Relaxed surfaces of W2Si3 (I4/mmm)

Miller indices refer to the conventional cell with roughly a = 3.2 Å, c = 13.4 Å. A slab's termination, or an adsorbate's site, needn't be the most stable one. Unless it was free, the lattice is the bulk crystal's, which may come from another functional.

A (001) slab (12 Si and 8 W atoms), relaxed in r2SCAN:
20
Lattice="4.4688 0 0 0 4.4688 0 0 0 28.4338" pbc="T T F"
Si 0 0 7.689
W 2.234 0 8.872
W 0 2.234 8.872
Si 2.234 2.234 10.027
Si 0 0 10.167
Si 2.234 0 11.447
Si 0 2.234 11.447
W 0 0 12.781
W 2.234 2.234 12.757
Si 2.234 0 14.217
Si 0 2.234 14.217
W 0 0 15.677
W 2.234 2.234 15.653
Si 2.234 0 16.987
Si 0 2.234 16.987
Si 2.234 2.234 18.267
Si 0 0 18.407
W 2.234 0 19.561
W 0 2.234 19.561
Si 2.234 2.234 20.745

A (001) slab (6 Si and 4 W atoms), relaxed in r2SCAN:
10
Lattice="3.1599 0 0 0 3.1599 0 0 0 27.0741" pbc="T T F"
Si 0 0 7.616
W 1.58 1.58 8.692
Si 0 0 10.179
W 1.58 1.58 11.563
Si 0 0 12.865
Si 1.58 1.58 14.209
W 0 0 15.511
Si 1.58 1.58 16.895
W 0 0 18.383
Si 1.58 1.58 19.458

A (110) slab (18 Si and 12 W atoms), relaxed in r2SCAN:
30
Lattice="4.4688 0 0 -2.2344 6.8469 0 0 0 25.912" pbc="T T F"
Si 0 0 7.336
Si -0.001 2.712 7.291
Si 2.235 4.135 7.291
W 2.234 1.375 7.526
W 0.001 5.472 7.526
W 0 1.469 9.557
Si 2.234 2.754 9.606
Si 0 4.093 9.606
W 2.234 5.378 9.557
Si 2.234 0 9.7
Si 0 0 11.812
W 2.233 1.458 11.844
Si -0.001 2.747 11.832
Si 2.235 4.1 11.832
W 0.001 5.389 11.844
Si 2.234 0 14.1
W -0.001 1.458 14.068
Si 2.234 2.747 14.08
Si 0.001 4.1 14.08
W 2.236 5.389 14.068
Si 0 0 16.212
Si 0 2.754 16.306
Si 2.235 4.093 16.306
W 2.235 1.469 16.355
W 0 5.378 16.355
W -0.001 1.375 18.386
W 2.235 5.472 18.386
Si 2.234 0 18.576
Si 2.234 2.712 18.621
Si 0.001 4.135 18.621

A (103) slab (18 Si and 12 W atoms), relaxed in r2SCAN:
30
Lattice="3.1599 0 0 -1.58 8.3275 0 0 0 29.8035" pbc="T T F"
Si 0.001 2.24 7.44
W 1.58 0.282 8.041
Si 1.58 6.5 8.462
W 0.001 4.392 8.976
Si 1.581 2.444 9.376
Si 0 0.474 9.988
W 0 6.845 10.535
Si 1.58 4.761 11.007
W 0.001 2.664 11.448
Si 1.58 0.689 12.056
Si 1.58 6.998 12.573
W 0 5.032 13.128
Si 1.58 2.962 13.561
W 0 0.874 14.09
Si 0 7.216 14.635
Si 1.58 5.176 15.169
W 0 3.191 15.713
Si 1.58 1.103 16.242
W 1.58 7.361 16.676
Si 0 5.394 17.23
Si 1.58 3.376 17.748
W -0.001 1.4 18.355
Si 0 7.631 18.797
W 1.58 5.548 19.268
Si 0 3.591 19.815
Si 1.579 1.621 20.427
W 1.579 8 20.827
Si 0 5.892 21.341
W 1.58 3.782 21.762
Si -0.001 1.825 22.364

A (105) slab (18 Si and 12 W atoms), relaxed in r2SCAN:
30
Lattice="3.1599 0 0 -1.58 10.454 0 0 0 25.2" pbc="T T F"
Si 1.58 1.695 7.317
Si 1.58 5.792 7.283
Si 1.58 9.826 7.364
W 0 3.758 7.632
W 0 7.827 7.561
W 0 1.125 9.258
Si 0 9.566 9.418
W 0 5.412 9.53
Si 1.58 7.496 9.494
Si 1.58 3.154 9.629
Si 1.58 0.977 11.441
W 1.58 9.311 11.482
Si 1.58 5.101 11.572
Si 0 7.249 11.559
W 0 3.066 11.661
W 1.58 6.805 13.539
Si 1.58 2.622 13.641
Si 0 4.771 13.628
W 0 0.561 13.718
Si 0 8.894 13.759
Si 0 6.717 15.571
Si 0 2.375 15.706
W 1.58 4.46 15.67
Si 1.58 0.305 15.782
W 1.58 8.746 15.942
W 1.58 2.044 17.639
W 1.58 6.114 17.568
Si 0 0.046 17.836
Si 0 4.08 17.917
Si 0 8.177 17.883
